Relaxed structures: C2/m MgV2O6(10-1) on P63/mmc WSe2(0001)

2 cells of MgV2O6(10-1) on 6 of WSe2(0001), with [010] along [11-20]; the film is strained by −4.3% and −4.9% in the plane and +4.5% along its normal. The learned potential PET-MAD placed the film on the substrate, for up to three pairs of terminations. DFT then relaxed up to 6 Å on each side of the interface, with the rest of the substrate held and the rest of the film rigid, and the same atoms of each slab alone.

The interface (12 Mg, 72 O, 48 Se, 24 V and 24 W atoms), relaxed in r2SCAN+rVV10:
180
Lattice="3.2993 0 0 0 17.1438 0 0 0 60.48" pbc="T T F"
Se 1.656 0.946 7.921
Se 0.006 3.803 7.921
Se 1.656 6.66 7.921
Se 0.006 9.517 7.921
Se 1.656 12.375 7.921
Se 0.006 15.232 7.921
W 0.004 1.898 9.585
W 1.653 4.755 9.585
W 0.004 7.613 9.585
W 1.653 10.47 9.585
W 0.004 13.327 9.585
W 1.653 16.185 9.585
Se 1.653 0.945 11.245
Se 0.004 3.802 11.245
Se 1.653 6.66 11.245
Se 0.004 9.517 11.245
Se 1.653 12.374 11.245
Se 0.004 15.232 11.245
Se 0 1.905 14.561
Se 1.65 4.762 14.561
Se 0 7.619 14.561
Se 1.65 10.477 14.561
Se 0 13.334 14.561
Se 1.65 16.191 14.561
W 1.65 0.952 16.228
W 0 3.81 16.228
W 1.65 6.667 16.228
W 0 9.524 16.228
W 1.65 12.382 16.228
W 0 15.239 16.228
Se 0 1.905 17.894
Se 1.65 4.762 17.894
Se 0 7.619 17.894
Se 1.65 10.477 17.894
Se 0 13.334 17.894
Se 1.65 16.191 17.894
Se 1.65 0.952 21.103
Se 0 3.81 21.103
Se 1.65 6.667 21.103
Se 0 9.524 21.103
Se 1.65 12.382 21.103
Se 0 15.239 21.103
W 0 1.905 22.769
W 1.65 4.762 22.769
W 0 7.619 22.769
W 1.65 10.477 22.769
W 0 13.334 22.769
W 1.65 16.191 22.769
Se 1.65 0.952 24.436
Se 0 3.81 24.436
Se 1.65 6.667 24.436
Se 0 9.524 24.436
Se 1.65 12.382 24.436
Se 0 15.239 24.436
Se 0.005 1.962 27.688
Se 1.655 4.828 27.71
Se 0.005 7.672 27.74
Se 1.654 10.511 27.732
Se 0.004 13.378 27.688
Se 1.654 16.25 27.674
W 1.654 1.005 29.35
W 0.004 15.3 29.34
W 0.006 3.855 29.363
W 1.655 6.718 29.403
W 0.005 9.573 29.408
W 1.654 12.438 29.363
Se 0.005 1.945 31.027
Se 1.656 4.789 31.03
Se 0.004 13.414 31.006
Se 1.654 16.25 31.008
Se 0.006 7.664 31.077
Se 1.654 10.55 31.064
O 1.69 6.235 33.74
O 1.691 14.721 33.761
O 0.04 4.233 33.912
O 0.044 12.71 34.005
O 1.691 0.156 34.468
O 1.692 8.779 34.496
V 1.69 4.231 34.635
V 1.693 12.77 34.727
Mg 0.04 1.34 35.015
O 1.69 2.584 35.067
V 1.691 7.174 35.066
Mg 0.043 9.928 35.074
V 1.691 15.704 35.064
O 1.693 11.153 35.238
O 0.042 7.057 35.756
O 0.041 15.62 35.755
O 1.691 5.025 36.093
O 1.693 13.63 36.145
O 0.042 1.065 37.013
O 0.043 9.618 37.05
O 1.693 7.714 37.371
O 1.694 16.297 37.372
O 0.043 3.536 37.885
O 0.043 12.104 37.901
V 0.043 7.58 38.028
V 0.044 16.153 38.028
Mg 1.692 4.777 38.182
Mg 1.693 13.348 38.206
V 0.043 1.962 38.419
V 0.043 10.533 38.445
O 0.043 5.979 38.508
O 0.043 14.555 38.517
O 1.693 1.8 39.068
O 1.693 10.371 39.09
O 0.043 8.45 39.45
O 0.043 17.021 39.45
O 1.692 4.436 40.252
O 1.692 13.008 40.252
O 0.043 2.502 40.631
O 0.043 11.074 40.631
O 1.694 6.832 41.186
O 1.694 15.404 41.186
V 1.692 2.307 41.277
V 1.692 10.879 41.277
Mg 0.044 8.068 41.488
Mg 0.044 16.64 41.488
V 1.692 5.257 41.7
V 1.692 13.829 41.7
O 1.693 0.73 41.784
O 1.693 9.301 41.784
O 0.043 5.066 42.345
O 0.043 13.638 42.345
O 1.693 3.126 42.726
O 1.693 11.698 42.726
O 0.042 7.684 43.528
O 0.042 16.256 43.528
O 1.693 5.75 43.906
O 1.693 14.322 43.906
O 0.044 1.509 44.461
O 0.044 10.081 44.461
V 0.043 5.556 44.552
V 0.043 14.128 44.552
Mg 1.694 2.745 44.763
Mg 1.694 11.316 44.763
V 0.043 8.506 44.975
V 0.043 17.077 44.975
O 0.044 3.978 45.06
O 0.044 12.55 45.06
O 1.693 8.314 45.621
O 1.693 16.886 45.621
O 0.043 6.374 46.001
O 0.043 14.946 46.001
O 1.692 2.361 46.803
O 1.692 10.932 46.803
O 0.043 0.427 47.181
O 0.043 8.999 47.181
V 1.692 0.268 47.815
O 1.693 4.819 47.764
V 1.692 8.84 47.815
O 1.693 13.391 47.764
Mg 0.042 6.022 48.084
Mg 0.042 14.594 48.084
V 1.691 3.217 48.235
V 1.691 11.789 48.235
O 1.693 7.27 48.352
O 1.693 15.842 48.352
O 0.042 3.068 48.876
O 0.042 11.64 48.876
O 1.694 1.17 49.215
O 1.694 9.742 49.215
O 0.043 5.768 50.17
O 0.043 14.34 50.17
O 1.692 3.752 50.499
O 1.692 12.324 50.499
Mg 1.692 0.899 51.195
V 0.042 3.672 51.201
O 0.045 8.215 51.162
Mg 1.692 9.471 51.195
V 0.042 12.244 51.201
O 0.045 16.787 51.162
V 0.042 6.579 51.623
V 0.042 15.15 51.623
O 0.043 2.061 51.75
O 0.043 10.633 51.75
O 1.692 6.612 52.346
O 1.692 15.184 52.346
O 0.044 4.609 52.528
O 0.044 13.181 52.528

The strained slab of C2/m MgV2O6(10-1) alone (12 Mg, 72 O and 24 V atoms), relaxed in r2SCAN+rVV10:
108
Lattice="3.2993 0 0 0 17.1438 0 0 0 32" pbc="T T F"
O 1.694 6.217 6.609
O 1.693 14.789 6.609
O 0.044 4.212 6.79
O 0.045 12.783 6.79
O 1.694 0.2 7.375
O 1.694 8.772 7.375
V 1.694 4.24 7.518
V 1.695 12.812 7.518
Mg 0.043 1.361 7.935
V 1.694 7.162 7.93
Mg 0.044 9.933 7.935
V 1.693 15.734 7.93
O 1.693 2.605 7.991
O 1.694 11.177 7.992
O 0.044 7.062 8.629
O 0.043 15.633 8.629
O 1.694 5.051 8.968
O 1.694 13.623 8.968
O 0.044 1.074 9.912
O 0.044 9.645 9.912
O 1.693 7.737 10.246
O 1.694 16.309 10.246
O 0.044 3.549 10.768
O 0.044 12.121 10.768
V 0.044 7.597 10.898
V 0.044 16.169 10.898
Mg 1.694 4.794 11.054
Mg 1.694 13.366 11.054
V 0.044 1.979 11.313
V 0.044 10.551 11.313
O 0.044 5.996 11.378
O 0.044 14.568 11.378
O 1.694 1.815 11.958
O 1.694 10.387 11.958
O 0.043 8.464 12.322
O 0.043 17.036 12.322
O 1.692 4.45 13.124
O 1.692 13.022 13.124
O 0.044 2.517 13.502
O 0.044 11.089 13.502
V 1.693 2.322 14.149
O 1.694 6.847 14.057
V 1.693 10.894 14.149
O 1.694 15.419 14.057
Mg 0.044 8.083 14.359
Mg 0.044 16.655 14.359
V 1.693 5.272 14.572
V 1.693 13.844 14.572
O 1.694 0.744 14.656
O 1.694 9.316 14.656
O 0.043 5.081 15.217
O 0.043 13.652 15.217
O 1.693 3.141 15.597
O 1.693 11.713 15.597
O 0.043 7.699 16.399
O 0.043 16.271 16.399
O 1.693 5.765 16.778
O 1.693 14.337 16.778
O 0.044 1.524 17.333
O 0.044 10.095 17.333
V 0.043 5.57 17.424
V 0.043 14.142 17.424
Mg 1.694 2.759 17.635
Mg 1.694 11.331 17.635
V 0.043 8.52 17.847
V 0.043 17.092 17.847
O 0.044 3.993 17.931
O 0.044 12.565 17.931
O 1.693 8.329 18.492
O 1.693 16.901 18.492
O 0.043 6.389 18.872
O 0.043 14.961 18.872
O 1.692 2.375 19.674
O 1.692 10.947 19.674
O 0.044 0.442 20.053
O 0.044 9.013 20.053
O 1.693 4.834 20.636
O 1.693 13.406 20.636
V 1.693 0.283 20.687
V 1.693 8.855 20.687
Mg 0.042 6.037 20.956
Mg 0.042 14.609 20.956
V 1.691 3.232 21.106
V 1.691 11.804 21.106
O 1.694 7.285 21.224
O 1.694 15.856 21.224
O 0.042 3.083 21.747
O 0.042 11.655 21.747
O 1.694 1.185 22.087
O 1.694 9.757 22.087
O 0.043 5.782 23.042
O 0.043 14.354 23.042
O 1.692 3.767 23.37
O 1.692 12.339 23.37
O 0.045 8.23 24.034
O 0.045 16.802 24.034
Mg 1.692 0.914 24.066
V 0.043 3.687 24.073
Mg 1.692 9.486 24.066
V 0.043 12.259 24.073
V 0.042 6.593 24.494
V 0.042 15.165 24.494
O 0.044 2.076 24.622
O 0.044 10.648 24.622
O 1.692 6.627 25.218
O 1.692 15.198 25.218
O 0.044 4.624 25.4
O 0.044 13.196 25.4
